Relaxed structures: amorphous SiO2/HfO2 with an oxide layer of 50% Ag and 50% Nd

Each slab has the added oxide between SiO2 below and HfO2 above. Learned potentials melted, quenched and relaxed it. DFT then relaxed only its middle, for up to 12 steps.

A slab (Ag4Hf24Nd4O104Si24), relaxed in r2SCAN:
160
Lattice="10.5 0 0 0 10.5 0 0 0 29" pbc="T T F"
O 7.074 5.351 5.432
O 8.519 3.264 5.503
O 4.987 6.878 5.592
O 9.658 9.838 5.623
O 0.181 1.954 5.771
O 0.359 4.674 5.784
O 10.15 7.222 5.795
O 5.812 2.971 5.87
O 3.707 4.437 5.907
O 2.232 6.563 5.862
O 7.643 7.976 5.873
Si 7.146 3.866 6.101
Si 6.57 6.749 6.082
Si 9.993 3.36 6.194
Si 3.713 6.039 6.255
Si 9.18 8.419 6.299
Si 0.029 0.477 6.423
Si 0.732 6.16 6.363
O 3.584 1.677 6.515
Si 4.358 3.107 6.604
O 1.559 10.446 6.631
Si 2.772 0.63 7.474
O 7.267 3.893 7.725
O 6.54 6.491 7.671
O 9.819 3.483 7.806
O 9.779 0.637 7.867
O 3.912 6.239 7.859
O 9.44 8.628 7.918
O 0.684 6.24 7.993
O 3.672 9.899 8.075
O 4.418 3.445 8.174
O 2.139 1.494 8.702
Si 8.556 4.02 8.68
Si 5.299 6.483 8.683
Si 9.726 9.904 8.944
O 8.817 5.601 9.003
O 5.271 7.984 9.293
Si 10.375 6.018 9.364
Si 4.161 9.152 9.41
Si 4.449 3.845 9.714
O 0.671 9.732 9.736
O 5.257 5.268 9.806
O 2.852 8.354 9.942
Si 2.095 2.264 10.131
O 8.646 3.252 10.112
O 2.873 3.71 10.128
O 8.644 10.017 10.135
O 0.36 4.744 10.219
O 4.838 10.391 10.205
O 0.26 7.285 10.273
Si 1.336 8.455 10.517
O 5.203 2.635 10.554
O 0.594 2.302 10.732
Si 10.056 3.542 10.941
Si 4.553 1.214 11.088
O 2.943 1.357 11.177
Si 8.405 9.925 11.817
O 6.83 9.402 11.978
O 1.736 8.515 12.116
O 3.219 6.252 12.163
Ag 0.534 0.163 12.316
O 9.68 3.925 12.435
O 5.169 0.899 12.525
O 8.668 0.876 12.499
Ag 7.271 2.698 12.575
O 4.323 8.843 12.606
O 9.271 8.819 12.6
Si 3.112 7.802 12.718
Si 5.592 9.845 12.923
Ag 5.946 4.962 13.61
O 1.118 5.223 13.64
Si 2.689 5.604 13.65
Si 10.086 4.675 13.884
O 3.716 4.522 14.203
O 2.757 7.233 14.24
O 0.876 0.873 14.314
O 8.952 5.742 14.298
O 6.037 9.983 14.43
O 5.986 6.96 14.461
Nd 8.036 8.082 14.577
O 7.597 2.389 14.742
Hf 9.522 1.424 14.999
O 9.995 3.472 14.953
Ag 0.924 8.43 14.976
O 4.156 1.751 15.372
Hf 6.133 1.234 15.635
O 8.273 0.069 15.816
Hf 2.092 1.461 15.807
O 2.145 3.308 16.212
Hf 5.146 7.368 16.246
O 9.714 7.918 16.178
Hf 4.08 3.776 16.343
Nd 8.076 4.461 16.314
O 3.843 8.918 16.364
O 6.787 8.488 16.536
O 6.046 3.171 16.615
O 0.057 1.419 16.698
O 3.873 5.744 16.665
O 6.543 5.949 17.196
O 2.604 0.606 17.502
O 6.245 0.61 17.487
O 9.764 5.631 17.608
Hf 7.805 9.716 17.732
O 9.834 9.736 18.046
Hf 10.176 7.683 18.064
O 8.682 2.936 18.199
Hf 3.371 9.311 18.219
O 3.91 3.168 18.332
O 1.75 8.03 18.294
O 4.814 7.824 18.526
Hf 10.045 1.147 18.774
Nd 3.005 5.998 18.818
O 8.156 7.934 18.774
Nd 6.412 2.365 18.986
O 0.827 2.818 19.036
Hf 9.895 4.383 19.139
Hf 6.532 6.602 19.078
Hf 2.678 1.804 19.194
O 8.094 0.556 19.413
O 4.233 0.326 19.5
O 1.2 0.335 19.631
O 8.01 5.201 19.629
O 0.981 5.491 19.642
O 4.973 5.384 19.651
O 2.867 1.587 21.234
O 6.372 1.584 21.233
O 9.869 1.587 21.237
O 2.866 6.838 21.235
O 6.371 6.834 21.231
O 9.872 6.835 21.231
O 2.87 4.308 21.43
O 6.37 4.306 21.424
O 9.871 4.307 21.432
O 2.869 9.559 21.433
O 6.371 9.556 21.427
O 9.869 9.558 21.427
Hf 1.118 0.173 21.719
Hf 4.62 0.171 21.716
Hf 8.12 0.173 21.718
Hf 1.12 5.423 21.719
Hf 4.62 5.422 21.715
Hf 8.121 5.421 21.713
Hf 2.87 2.835 22.819
Hf 6.37 2.836 22.817
Hf 9.869 2.835 22.823
Hf 2.869 8.086 22.82
Hf 6.37 8.084 22.817
Hf 9.869 8.085 22.817
O 1.119 1.541 23.194
O 4.619 1.539 23.188
O 8.12 1.541 23.193
O 1.12 3.984 23.247
O 4.621 3.981 23.242
O 8.116 3.983 23.244
O 1.117 6.79 23.194
O 4.622 6.788 23.189
O 8.121 6.79 23.186
O 1.117 9.233 23.245
O 4.621 9.23 23.243
O 8.118 9.232 23.244

A slab (Ag4Hf24Nd4O104Si24), relaxed in r2SCAN:
160
Lattice="10.5 0 0 0 10.5 0 0 0 29" pbc="T T F"
O 1.726 0.815 5.429
O 8.563 4.352 5.483
O 4.494 1.259 5.628
O 8.873 7.211 5.562
O 9.904 9.843 5.55
O 7.326 1.817 5.753
O 9.898 2.016 5.787
O 2.766 3.223 5.811
O 5.592 3.574 6.034
Si 0.227 0.651 6.091
Si 2.967 1.622 6.122
Si 8.208 5.837 6.139
O 6.58 5.995 6.092
Si 8.563 2.838 6.169
Si 5.797 2.002 6.296
O 1.761 5.754 6.315
Si 9.53 8.482 6.378
Si 2.728 4.519 6.764
Si 5.654 4.928 6.9
O 0.451 7.987 6.932
O 4.114 5.325 7.026
Si 1.43 6.865 7.466
O 8.553 8.902 7.591
O 0.432 0.506 7.707
O 2.876 1.287 7.716
O 8.64 5.703 7.71
O 8.455 3.114 7.782
O 5.712 1.647 7.867
O 2.737 7.598 8.096
O 2.188 3.916 8.179
O 6.353 4.644 8.346
Si 7.969 4.474 8.556
Si 1.719 0.686 8.691
O 0.811 6.047 8.718
O 6.681 10.021 9.009
Si 8.082 9.222 9.089
O 2.093 9.706 9.202
Si 6.023 0.987 9.281
Si 1.636 4.81 9.438
Si 3.084 8.469 9.396
O 4.681 8.635 9.395
O 7.397 7.796 9.688
O 1.965 1.524 10.072
O 7.213 1.73 10.078
O 8.476 4.434 10.084
O 8.986 10.122 10.089
O 4.701 1.151 10.207
O 2.949 5.163 10.345
O 0.584 4.1 10.391
Si 5.875 8.066 10.387
O 9.64 2.055 10.796
O 5.193 6.608 10.844
O 2.705 7.663 10.789
Si 8.432 0.994 10.89
Si 3.255 1.104 11.008
Si 9.659 3.664 11.003
Si 3.616 6.339 11.231
O 6.221 8.996 11.606
O 3.261 10.143 11.635
Ag 8.048 6.274 11.69
O 3.364 2.086 12.302
O 7.884 0.733 12.368
O 9.409 4.091 12.503
O 3.422 6.283 12.827
Nd 5.601 0.115 12.998
Nd 2.224 8.806 13.154
Ag 9.021 9.784 13.444
O 0.028 8.279 13.735
O 4.513 8.702 13.692
Si 2.792 1.83 13.855
O 8.367 6.758 13.9
O 2.017 0.392 14.039
O 5.976 5.472 14.243
O 1.873 3.036 14.31
Hf 4.469 6.955 14.446
Nd 10.247 3.658 14.596
O 4.183 1.621 14.728
Si 9.857 7.128 14.672
O 0.234 5.823 14.823
O 6.764 10.124 14.872
Si 7.266 6.157 14.96
Ag 5.359 3.522 15.098
Ag 0.318 0.037 15.536
O 2.99 7.539 15.527
O 6.387 7.537 15.492
O 8.049 4.981 15.764
O 9.538 1.85 15.984
O 9.303 7.772 16.043
Si 6.286 9.153 16.024
O 4.78 9.388 16.618
Nd 3.542 1.118 17.037
O 4.776 3.179 17.376
O 4.641 6.228 17.436
O 7.185 9.392 17.387
O 2.176 3.007 17.508
Hf 3.339 7.999 17.533
O 2.138 9.71 17.46
O 7.378 2.819 17.594
O 2.142 6.282 17.651
O 9.728 9.94 17.694
Hf 8.938 1.43 17.812
Hf 8.378 4.684 17.784
O 7.317 6.487 17.75
Hf 3.448 4.625 17.982
Hf 8.822 8.033 17.973
O 9.865 3.352 18.225
O 9.786 6.064 18.211
O 5.019 0.963 18.81
Hf 5.994 2.798 19.042
Hf 5.918 6.412 19.127
O 4.889 8.222 19.052
Hf 0.869 9.909 19.066
Hf 1.073 2.73 19.151
Hf 0.945 6.503 19.199
Hf 6.143 9.829 19.169
O 10.293 1.161 19.311
O 10.272 8.192 19.388
O 7.47 1.034 19.52
O 4.797 4.603 19.476
O 2.265 8.105 19.527
O 2.262 1.079 19.553
O 2.007 4.612 19.603
O 7.364 4.591 19.553
O 7.459 8.169 19.651
O 1.039 2.854 21.242
O 6.289 2.854 21.248
O 1.037 6.355 21.244
O 6.286 6.356 21.249
O 1.036 9.854 21.243
O 6.285 9.855 21.249
O 3.567 2.855 21.442
O 8.816 2.856 21.446
O 3.565 6.354 21.442
O 8.814 6.358 21.446
O 3.564 9.855 21.443
O 8.813 9.856 21.446
Hf 2.453 1.105 21.726
Hf 7.703 1.106 21.734
Hf 2.454 4.603 21.727
Hf 7.704 4.606 21.732
Hf 2.452 8.104 21.727
Hf 7.701 8.106 21.736
Hf 5.039 2.854 22.832
Hf 10.291 2.855 22.83
Hf 5.037 6.354 22.833
Hf 10.29 6.355 22.83
Hf 5.036 9.854 22.833
Hf 10.29 9.855 22.83
O 1.085 1.106 23.198
O 6.333 1.104 23.206
O 1.085 4.603 23.198
O 6.334 4.604 23.203
O 1.085 8.105 23.201
O 6.333 8.105 23.208
O 3.892 1.106 23.256
O 9.144 1.106 23.259
O 3.893 4.605 23.257
O 9.146 4.607 23.258
O 3.892 8.105 23.255
O 9.145 8.107 23.259

A slab (Ag4Hf24Nd4O104Si24), relaxed in r2SCAN:
160
Lattice="10.5 0 0 0 10.5 0 0 0 29" pbc="T T F"
O 9.453 1.031 5.374
O 2.692 1.472 5.386
O 0.976 9.902 5.366
O 3.265 4.152 5.609
O 4.354 6.725 5.632
O 9.105 8.671 5.572
O 3.424 9.337 5.559
O 8.498 3.562 5.755
Si 9.963 10.041 5.885
O 0.69 3.065 6.004
O 5.934 4.643 6.044
Si 2.359 10.477 5.981
Si 2.338 2.895 6.136
O 8.193 6.123 6.099
Si 9.647 2.476 6.169
Si 4.397 5.188 6.247
Si 4.208 8.184 6.379
Si 7.524 4.675 6.484
Si 8.807 7.499 6.706
O 5.645 8.907 6.657
O 9.979 10.101 7.507
O 2.252 0.192 7.613
O 10.143 7.243 7.569
O 9.347 2.107 7.732
O 2.799 2.696 7.693
O 3.351 7.867 7.732
O 3.961 5.355 7.815
O 7.769 8.031 7.812
Si 6.704 9.219 7.842
O 7.481 0.161 7.859
O 7.533 4.379 8.07
Si 9.003 0.622 8.289
Si 2.952 1.328 8.557
Si 3.072 6.487 8.567
O 1.5 6.109 8.701
O 4.458 0.77 8.821
Si 10.474 6.383 8.91
O 10.087 4.826 9.255
O 5.976 9.139 9.286
Si 7.373 4.338 9.674
O 9.155 0.571 9.843
O 2.251 1.471 9.998
Si 4.969 10.22 9.952
O 3.527 6.75 10.092
O 9.883 7.255 10.193
O 5.965 3.828 10.298
O 7.67 5.842 10.266
O 8.45 3.313 10.357
Si 9.902 3.949 10.646
O 3.815 9.354 10.669
O 5.706 0.661 11.002
O 0.475 2.883 11.185
Si 8.851 6.413 11.223
Si 3.611 7.852 11.295
Si 1.403 1.535 11.367
Nd 9.165 9.688 11.47
O 0.671 0.17 11.768
O 9.727 5.14 11.791
Si 5.832 3.637 11.921
O 4.97 7.409 12.098
O 4.293 3.289 12.308
O 8.417 7.518 12.287
O 2.33 7.975 12.252
Si 6.182 0.861 12.533
O 6.733 2.413 12.527
O 6.235 5.048 12.601
O 2.349 1.658 12.717
O 7.232 10.171 12.794
Si 5.371 6.298 13.216
Si 3.739 2.199 13.375
O 4.81 0.945 13.464
Ag 1.933 5.96 13.539
Nd 1.516 9.522 13.851
O 9.662 9.597 13.868
O 4.127 5.789 14.074
Hf 7.834 8.406 14.178
O 6.367 7.021 14.31
O 3.433 2.782 14.824
O 8.63 1.987 14.99
Ag 9.452 3.835 15.139
O 1.7 7.655 15.108
O 7.364 9.858 15.445
O 8.989 7.503 15.451
Hf 9.226 0.288 15.571
O 0.733 0.087 16.053
O 4.822 8.905 16.091
Nd 4.743 6.54 16.217
O 10.132 5.427 16.275
Ag 3.181 10.296 16.3
Si 2.96 3.109 16.381
O 1.335 3.205 16.437
Ag 7.027 3.051 16.456
Hf 0.791 7.138 16.764
O 3.661 4.47 16.904
Hf 8.401 6.321 17.008
O 6.603 5.317 17.138
Hf 6.197 9.736 17.24
O 3.41 1.836 17.294
O 8.927 10.377 17.523
O 7.214 8.073 17.603
O 1.59 5.659 17.749
O 6.603 1.25 17.783
O 1.658 8.702 17.805
Hf 0.33 3.985 17.988
O 9.719 7.422 18.126
Hf 0.649 0.078 18.277
O 8.835 4.689 18.317
O 10.18 2.004 18.449
O 4.179 6.918 18.395
O 4.668 9.822 18.669
Hf 8.357 1.259 19.127
Hf 3.173 5.179 19.069
Nd 4.593 1.651 19.238
O 4.94 4.089 19.212
Hf 6.843 4.82 19.154
Hf 3.161 8.511 19.223
Hf 8.48 8.524 19.287
O 1.808 3.648 19.42
O 7.289 2.942 19.741
O 7.34 6.708 19.742
O 9.875 10.045 19.675
O 7.231 10.12 19.7
O 2.122 10.361 19.662
O 2.165 6.804 19.864
O 3.301 1.471 21.369
O 8.552 1.47 21.37
O 3.301 4.964 21.367
O 8.55 4.967 21.372
O 3.3 8.47 21.364
O 8.549 8.468 21.369
O 0.773 1.473 21.565
O 6.023 1.466 21.558
O 0.771 4.968 21.563
O 6.023 4.962 21.564
O 0.772 8.47 21.565
O 6.022 8.464 21.561
Hf 1.886 6.718 21.848
Hf 1.891 3.221 21.853
Hf 7.141 3.215 21.852
Hf 7.137 6.714 21.852
Hf 1.888 10.221 21.851
Hf 7.138 10.216 21.851
Hf 4.55 8.464 22.95
Hf 4.555 1.464 22.952
Hf 9.804 1.47 22.956
Hf 4.552 4.962 22.953
Hf 9.803 4.967 22.956
Hf 9.8 8.467 22.955
O 3.26 3.219 23.328
O 8.509 3.218 23.328
O 3.256 6.719 23.32
O 8.505 6.721 23.327
O 3.257 10.216 23.324
O 8.507 10.218 23.327
O 0.452 3.221 23.381
O 5.702 3.211 23.377
O 0.448 6.717 23.377
O 5.697 6.712 23.376
O 0.449 10.22 23.376
O 5.699 10.214 23.374

A slab (Ag4Hf24Nd4O104Si24), relaxed in r2SCAN:
160
Lattice="10.5 0 0 0 10.5 0 0 0 29" pbc="T T F"
O 9.097 1.572 5.212
O 8.231 4.339 5.3
O 7.171 6.848 5.302
O 8.261 9.441 5.357
O 0.413 10.182 5.601
Si 9.341 0.075 5.863
Si 8.939 3.014 6.003
O 5.529 4.785 5.972
Si 7.1 5.345 5.982
Si 7.196 8.347 5.989
O 5.653 8.899 6.007
O 3.192 10.084 5.952
O 5.599 0.946 6.186
O 2.897 3.779 6.425
O 10.487 3.394 6.514
Si 4.717 10.113 6.572
Si 1.708 10.411 6.584
O 1.726 1.472 7.023
O 7.702 2.66 7.027
Si 4.393 4.19 7.03
Si 1.526 3.075 7.088
Si 6.295 1.896 7.324
O 9.164 0.213 7.48
O 7.541 5.536 7.542
O 7.702 8.119 7.519
O 5.116 2.912 7.726
O 1.435 9.415 7.841
O 4.487 10.1 8.181
O 4.138 5.215 8.263
O 6.744 0.899 8.515
Si 7.386 6.855 8.485
O 1.603 3.578 8.621
Si 8.28 0.438 8.801
O 5.848 6.997 8.984
Si 1.527 9.018 9.435
Si 4.935 5.793 9.55
Si 4.047 0.178 9.665
O 1.556 7.375 9.714
O 9.144 1.427 9.811
O 3.483 1.792 9.809
O 8.283 6.64 9.812
O 7.882 9.689 9.773
Si 2.201 2.956 9.996
O 2.859 9.675 10.106
O 0.321 9.896 10.096
O 5.837 4.638 10.18
O 1.072 2.02 10.628
O 3.846 6.471 10.563
O 5.33 10.314 10.625
Ag 7.306 2.987 10.689
O 2.295 4.475 10.722
Si 2.258 6.195 10.725
Si 10.439 0.86 10.766
Si 6.848 9.722 11.056
Si 8.03 6.968 11.397
O 6.926 8.161 11.537
O 9.493 7.41 11.948
Ag 4.956 4.137 11.982
O 1.6 6.591 12.159
O 7.323 0.148 12.265
O 10.167 0.696 12.299
O 7.52 5.742 12.325
Ag 5.439 1.537 12.374
Si 0.185 6.915 12.967
O 5.224 6.157 13.616
O 10.239 5.505 13.659
O 4.384 3.475 13.832
Si 6.78 5.812 13.82
Ag 2.131 9.479 13.839
Nd 9.12 9.984 13.848
O 0.334 8.235 13.904
O 3.682 0.498 13.989
O 1.866 3.881 14.443
O 6.874 4.271 14.46
O 7.57 6.924 14.733
O 5.984 1.701 14.864
Si 5.627 3.291 14.865
Si 0.607 4.795 14.903
O 5.885 9.641 14.973
Si 4.923 0.415 15.064
Nd 3.583 5.537 15.086
O 0.16 0.527 15.32
Nd 2.018 1.808 15.459
O 1.298 6.166 15.5
O 10.213 3.887 15.879
Hf 6.682 8.182 16.104
O 8.679 9.379 16.086
O 4.874 3.768 16.236
O 5.079 6.904 16.334
O 4.137 0.594 16.475
Nd 9.963 7.174 16.779
Hf 9.915 0.136 17.236
O 7.772 7.548 17.647
O 1.139 1.621 17.652
O 9.056 1.907 17.657
O 1.571 4.662 17.698
O 0.581 8.946 17.744
O 6.364 1.741 17.927
O 5.713 8.915 17.923
Hf 10.291 3.575 17.966
O 9.431 5.379 18.047
O 6.488 5.187 18.103
Hf 5.317 3.513 18.299
Hf 4.946 0.258 18.396
Hf 5.028 6.756 18.351
O 3.117 7.313 18.69
O 3.88 2.139 18.827
O 8.65 10.274 18.939
O 4.079 4.998 18.959
O 3.215 10.193 19.194
Hf 7.786 1.716 19.392
Hf 2.161 5.368 19.392
Hf 1.776 8.723 19.399
Hf 2.084 1.553 19.471
Hf 7.97 5.372 19.499
Hf 7.562 8.624 19.455
O 8.888 3.474 19.592
O 1.148 3.425 19.858
O 0.966 6.929 19.95
O 0.841 0.007 19.981
O 6.262 0.033 19.96
O 6.349 3.334 19.988
O 6.13 7.075 19.97
O 8.749 7.145 19.956
O 2.171 1.713 21.592
O 7.423 1.721 21.599
O 2.174 5.217 21.593
O 7.424 5.211 21.599
O 2.173 8.715 21.597
O 7.423 8.715 21.598
O 4.896 1.717 21.788
O 10.144 1.715 21.788
O 4.896 5.214 21.792
O 10.146 5.217 21.79
O 4.897 8.715 21.793
O 10.144 8.716 21.791
Hf 0.76 3.466 22.074
Hf 6.013 3.466 22.084
Hf 0.761 6.966 22.08
Hf 6.01 6.964 22.082
Hf 0.761 10.466 22.078
Hf 6.01 10.467 22.079
Hf 3.424 1.714 23.177
Hf 8.676 1.715 23.182
Hf 3.424 5.213 23.18
Hf 8.676 5.214 23.183
Hf 3.425 8.714 23.181
Hf 8.675 8.715 23.182
O 2.13 3.466 23.547
O 4.571 3.463 23.606
O 7.381 3.468 23.562
O 9.824 3.464 23.603
O 2.13 6.966 23.555
O 4.571 6.964 23.606
O 7.381 6.967 23.555
O 9.822 6.965 23.606
O 2.13 10.469 23.552
O 4.571 10.465 23.603
O 7.38 10.469 23.552
O 9.822 10.465 23.606

A slab (Ag4Hf24Nd4O104Si24), relaxed in r2SCAN:
160
Lattice="10.5 0 0 0 10.5 0 0 0 29" pbc="T T F"
O 8.393 4.509 5.245
O 8.244 7.063 5.235
O 7.973 9.884 5.319
O 0.347 5.81 5.456
O 7.394 2.097 5.587
O 5.726 4.216 5.72
O 3.001 4.612 5.749
Si 9.213 5.822 5.771
O 9.852 1.128 5.923
Si 7.237 3.66 6.024
Si 8.248 0.815 6.096
Si 8.273 8.459 6.076
O 0.649 3.451 6.167
Si 1.443 4.853 6.259
O 4.195 2.248 6.356
Si 4.308 3.884 6.443
O 9.821 8.393 6.513
Si 0.405 1.994 6.803
O 1.873 1.411 7.054
O 1.326 9.439 7.323
Si 3.43 1.327 7.444
O 9.158 5.789 7.398
O 7.431 8.527 7.492
O 3.8 10.243 7.548
O 7.784 0.582 7.649
O 7.485 3.846 7.636
O 1.698 5.361 7.79
Si 0.031 8.687 7.916
O 4.382 4.26 8.047
O 3.086 7.684 8.11
O 10.147 2.132 8.199
Si 2.68 9.255 8.171
Si 8.338 4.94 8.494
Si 7.905 9.722 8.53
Si 1.965 6.646 8.729
O 0.535 7.417 8.786
O 3.798 1.893 8.916
O 9.495 9.501 8.86
Si 4.536 3.266 9.386
O 9.523 4.316 9.425
O 7.604 5.959 9.477
Si 9.84 2.763 9.619
O 2.338 9.601 9.734
O 7.002 9.731 9.835
O 6.045 2.861 9.895
O 8.527 2.053 10.217
O 2.301 6.268 10.266
O 0.675 2.561 10.478
O 3.767 3.804 10.71
Si 7.152 2.443 11.012
Nd 8.909 7.073 10.961
Si 1.75 9.421 11.231
O 0.844 8.073 11.421
Si 6.982 9.924 11.459
O 0.721 0.116 11.584
Si 1.465 6.538 11.659
Si 0.978 1.72 11.817
O 0.143 5.646 11.841
O 7.018 1.022 11.851
O 7.539 3.63 12.038
O 5.523 9.477 11.959
O 2.563 1.808 12.071
O 8.218 9.112 12.055
Si 3.639 3.027 12.167
O 2.941 9.282 12.289
O 5.033 2.402 12.564
O 7.899 6.255 12.692
O 0.044 2.268 12.987
O 2.296 6.446 13.014
Si 4.374 9.122 13.032
Si 7.349 4.838 13.116
Ag 9.204 0.439 13.31
O 3.023 4.04 13.285
O 5.82 4.895 13.589
O 4.669 7.666 13.613
Nd 0.581 4.396 13.94
Hf 4.075 5.782 13.871
O 4.329 10.194 14.266
Nd 5.835 1.502 14.424
O 8.34 4.365 14.403
Ag 2.002 0.015 14.848
O 7.73 0.2 15.083
O 1.126 2.672 15.538
O 0.12 5.886 15.595
Ag 9.616 1.586 15.774
O 4.002 5.674 15.776
Nd 8.568 8.726 15.77
O 6.658 3.21 15.988
Si 7.778 4.413 15.952
O 0.114 9.748 15.986
O 4.226 2.078 16.09
Ag 4.501 9.132 16.182
O 7.084 5.863 16.326
Hf 2.438 2.511 16.929
O 8.961 3.983 17
Hf 5.223 5.718 17.329
O 2.284 0.466 17.405
Hf 0.382 5.957 17.474
O 9.798 7.762 17.64
Hf 5.641 2.501 17.665
O 4.074 3.91 17.74
O 1.878 7.446 17.702
O 4.721 7.615 17.684
O 5.284 0.439 17.767
O 1.507 4.307 17.834
O 7.46 8.94 17.824
Hf 0.96 9.301 17.771
O 6.542 4.351 18.415
O 7.584 1.84 18.565
Hf 8.297 3.798 18.945
O 9.416 5.583 19.036
Hf 3.64 0.51 19.145
Hf 6.838 10.401 19.115
O 2.484 2.28 19.175
Hf 3.375 7.592 19.207
Hf 8.367 7.582 19.16
O 10.298 9.806 19.262
Hf 2.897 4.334 19.375
O 4.457 5.787 19.361
O 2.458 9.372 19.403
O 5.082 2.085 19.603
O 5.103 9.486 19.839
O 1.889 6.114 19.954
O 7.814 9.099 20.353
O 7.197 6.536 20.557
O 9.626 7.551 20.815
O 9.004 3.489 20.911
O 3.843 4.026 21.142
Hf 10.268 9.556 21.216
O 3.86 0.647 21.302
O 6.473 0.645 21.251
O 9.181 0.749 21.28
O 6.371 4.092 21.261
O 3.91 7.496 21.266
O 1.088 4.119 21.485
Hf 0.419 6.115 21.468
Hf 5.35 2.373 21.638
Hf 0.018 2.317 21.745
Hf 5.456 5.907 21.668
O 1.16 0.46 21.809
O 1.182 8.064 22.015
Hf 5.257 9.586 21.98
Hf 8.031 7.328 22.339
O 6.056 7.855 22.469
Hf 7.942 4.02 22.663
O 9.335 5.752 22.675
Hf 7.81 0.706 22.816
Hf 2.636 4.122 22.787
O 8.77 9.227 22.778
Hf 2.736 0.843 22.948
Hf 2.876 7.469 22.924
O 6.704 2.459 23.146
O 3.983 2.443 23.178
O 4.061 5.734 23.187
O 6.905 5.694 23.165
O 1.607 5.878 23.229
O 9.179 2.376 23.297
O 1.505 2.452 23.35
O 3.437 9.424 23.373
O 6.194 10.263 23.555

A slab (Ag4Hf24Nd4O104Si24), relaxed in r2SCAN:
160
Lattice="10.5 0 0 0 10.5 0 0 0 29" pbc="T T F"
O 4.413 2.258 5.303
O 3.94 5.146 5.353
O 2.058 3.404 5.491
O 4.41 7.723 5.607
O 5.436 10.142 5.694
O 2.868 0.084 5.763
Si 3.628 3.621 5.836
O 1.858 6.798 5.762
O 9.622 7.086 5.811
O 0.536 1.276 6
O 7.02 7.79 5.968
Si 4.308 0.776 6.051
Si 3.434 6.524 6.088
O 0.703 9.109 6.181
O 10.113 3.799 6.332
Si 5.616 8.594 6.258
Si 0.883 2.815 6.42
O 7.891 5.193 6.441
Si 0.564 7.515 6.439
Si 1.424 10.497 6.5
Si 8.194 6.815 6.562
Si 8.693 3.921 7.105
O 8.135 2.381 7.153
O 3.928 3.719 7.425
O 4.317 1.161 7.643
O 3.536 6.479 7.698
O 1.507 2.741 7.937
O 5.439 8.671 7.874
O 0.491 7.145 8.035
O 1.609 0.13 8.122
O 8.406 7.182 8.143
O 6.822 0.281 8.171
Si 7.302 1.797 8.437
Si 4.563 2.6 8.38
O 6.127 2.892 8.478
O 8.848 4.271 8.666
Si 1.221 1.483 8.924
Si 6.03 9.64 9.025
O 10.131 1.411 9.096
Ag 6.077 5.279 9.06
Si 9.74 7.282 9.081
Si 3.312 6.594 9.331
O 2.47 7.96 9.834
O 9.76 8.736 9.802
O 4.118 2.719 9.871
O 7.826 1.756 9.982
O 2.324 5.391 9.955
O 4.743 6.665 9.992
O 4.863 10.281 9.975
O 7.002 8.854 10.052
O 9.809 6.087 10.182
Si 9.036 4.648 10.257
O 1.881 1.67 10.405
Si 9.368 1.767 10.461
O 9.694 3.289 10.926
O 7.603 4.911 10.95
Si 3.194 2.386 11.117
Si 9.89 9.336 11.305
O 9.716 0.5 11.445
Si 2.307 8.159 11.435
Si 2.125 5.202 11.58
Si 4.555 10.249 11.569
Si 7.006 8.578 11.654
O 0.841 8.838 11.814
O 2.974 3.774 11.882
O 3.983 1.235 12.007
O 3.393 9.229 12.01
O 6.595 7.113 12.08
O 8.558 8.872 12.149
O 2.583 6.722 12.155
O 5.979 9.754 12.275
O 0.812 4.939 12.428
Si 6.945 5.521 12.368
O 5.657 4.701 12.791
Ag 7.873 0.65 13.241
O 8.119 5.515 13.461
O 0.023 2.198 14.559
O 2.825 2.898 14.592
Nd 1.024 4.342 14.625
O 6.862 2.13 14.694
Nd 4.901 3.828 14.72
Nd 1.909 0.848 14.864
Ag 2.151 7.564 14.858
O 0.802 9.286 14.893
O 3.054 5.563 15.436
Hf 8.166 6.097 15.37
O 7.841 8.078 15.428
O 8.719 0.165 15.466
Hf 8.734 2.351 15.46
O 10.1 6.702 15.759
O 3.872 0.014 15.873
O 9.336 4.253 15.934
O 6.371 5.243 15.928
Hf 9.677 8.893 15.916
Nd 6.364 0.26 16.247
O 1.657 1.421 17.265
O 8.029 1.86 17.252
O 4.961 1.955 17.312
Hf 3.043 5.832 17.403
O 4.705 7.1 17.399
O 1.405 7.022 17.457
O 8.237 6.186 17.562
Hf 3.468 0.543 17.713
O 1.554 4.374 17.656
Hf 10.198 5.691 17.726
Hf 6.299 5.742 17.907
O 10.168 9.083 17.86
O 4.463 4.593 18.145
O 5.356 9.862 18.116
O 9.873 3.941 18.734
Hf 1.152 2.683 18.81
O 2.822 9.444 18.782
O 6.834 4.077 18.907
Ag 8.098 8.744 18.904
Hf 8.342 2.637 19.036
Hf 5.095 2.921 19.044
Hf 1.16 8.232 19.002
Hf 4.63 8.249 19.04
O 3.126 1.97 19.387
O 10.092 1.554 19.486
O 10.279 6.756 19.47
O 3 6.936 19.477
O 6.334 7.092 19.459
O 6.586 1.615 19.567
O 1.299 2.883 21.138
O 4.8 2.881 21.136
O 8.301 2.881 21.136
O 1.299 8.134 21.145
O 4.798 8.132 21.14
O 8.304 8.131 21.143
O 1.302 0.356 21.335
O 4.802 0.355 21.333
O 8.305 0.354 21.335
O 1.301 5.608 21.338
O 4.8 5.607 21.337
O 8.303 5.606 21.336
Hf 3.052 1.471 21.621
Hf 6.554 1.469 21.62
Hf 10.053 1.471 21.622
Hf 3.051 6.722 21.628
Hf 6.552 6.72 21.627
Hf 10.052 6.722 21.63
Hf 1.3 4.134 22.724
Hf 4.801 4.132 22.722
Hf 8.302 4.132 22.722
Hf 1.302 9.387 22.728
Hf 4.802 9.385 22.724
Hf 8.304 9.384 22.726
O 3.051 0.033 23.148
O 6.553 0.032 23.147
O 3.053 2.84 23.091
O 6.551 2.84 23.09
O 10.049 2.838 23.095
O 6.551 5.28 23.149
O 3.057 8.091 23.1
O 6.549 8.092 23.095
O 10.05 8.089 23.104
O 10.054 0.031 23.151
O 3.05 5.28 23.151
O 10.052 5.279 23.152
